Relaxed point defects in Bi2InTaO7 (Imma)

Each is one defect in a periodic cell, named by the atoms that it adds and removes. Nearby atoms may have rearranged, and its site needn't be the most stable one. Unless it was free, the lattice is the bulk crystal's, which may come from another functional.

In in place of one Bi atom (Bi15In9O56Ta8, charge -1, atomic moments summing to 0.8 μB), loosely relaxed in r2SCAN:
88
Lattice="7.4866 7.5775 0 7.4866 -7.5775 0 0 0 -10.688" pbc="T T T"
Ta 11.224 0.035 -10.672
Ta 3.774 3.77 -10.602
Ta 11.222 3.781 -10.618
Bi 7.535 3.991 -10.36
O 4.075 1.896 -10.203
O 11.061 1.924 -9.959
O 7.621 -5.644 -9.687
O 5.412 4.161 -9.521
O 5.281 -3.494 -9.441
O 5.268 -0.259 -9.387
O 7.529 1.772 -9.353
O 12.785 -0.087 -9.317
O 9.788 4.083 -9.292
O 9.93 -0.24 -9.162
O 2.458 -0.056 -9.182
O 10.054 -3.763 -9.087
O 7.608 -2.12 -9.059
O 7.588 5.674 -8.986
In 9.288 -5.72 -8.155
Bi 5.547 1.576 -8.191
Bi 9.523 1.648 -8.142
In 5.685 5.728 -8.052
In 9.416 -1.965 -8.003
In 5.754 -1.905 -8.043
In 1.959 -1.793 -7.979
Bi 13.366 1.599 -7.927
O 3.882 -1.879 -7.025
O 11.326 -1.936 -7.033
O 3.575 1.713 -6.975
O 6.287 -0.124 -6.877
O 11.412 1.647 -6.862
O 6.052 -3.561 -6.664
O 13.772 -0.224 -6.748
O 9.038 -0.223 -6.607
O 6.069 4.071 -6.648
O 1.491 -0.342 -6.459
O 8.969 4.211 -6.54
O 8.96 -3.377 -6.445
Bi 3.964 -3.667 -5.602
O 7.605 1.93 -5.601
Bi 3.92 3.863 -5.638
O 7.498 -5.654 -5.531
Ta 7.541 3.844 -5.382
Ta 7.494 -3.764 -5.297
Ta 7.504 0.023 -5.341
Bi 3.371 0.091 -5.333
Bi 11.057 0.024 -5.2
Ta 14.927 -0.011 -5.137
O 7.16 -1.841 -4.804
O 7.346 5.679 -4.595
O 3.633 -2.007 -4.166
O 5.814 -3.926 -4.071
O 11.194 -2.113 -4.123
O 8.995 0.017 -3.972
O 6.018 0.271 -4.039
O 13.378 0.25 -4.024
O 5.922 3.572 -4.045
O 1.472 0.233 -3.928
O 11.077 1.824 -3.778
O 3.615 1.938 -3.779
O 8.74 3.619 -3.787
O 8.67 -3.772 -3.709
Bi 5.658 -1.763 -2.998
In 12.945 1.978 -2.776
Bi 5.628 5.341 -2.79
In 9.334 -5.581 -2.674
In 9.276 1.828 -2.693
In 5.474 1.894 -2.738
Bi 9.392 5.312 -2.598
Bi 9.47 -2.07 -2.521
O 7.392 -5.719 -1.853
O 7.383 1.76 -1.764
O 7.464 -1.816 -1.658
O 5.017 3.606 -1.494
O 5.174 0.174 -1.365
O 9.875 3.496 -1.374
O 7.468 5.472 -1.446
O 5.158 -4.071 -1.276
O 9.739 -3.986 -1.187
O 9.749 0.338 -1.191
O 12.649 0.441 -1.231
O 2.237 0.472 -1.188
Bi 7.356 -7.332 -0.387
O 3.579 -1.881 -0.433
O 11.193 -1.856 -0.336
Bi 7.319 0.149 -0.307
Bi 7.213 -3.687 -0.025
Ta 3.656 -0.001 -0.017
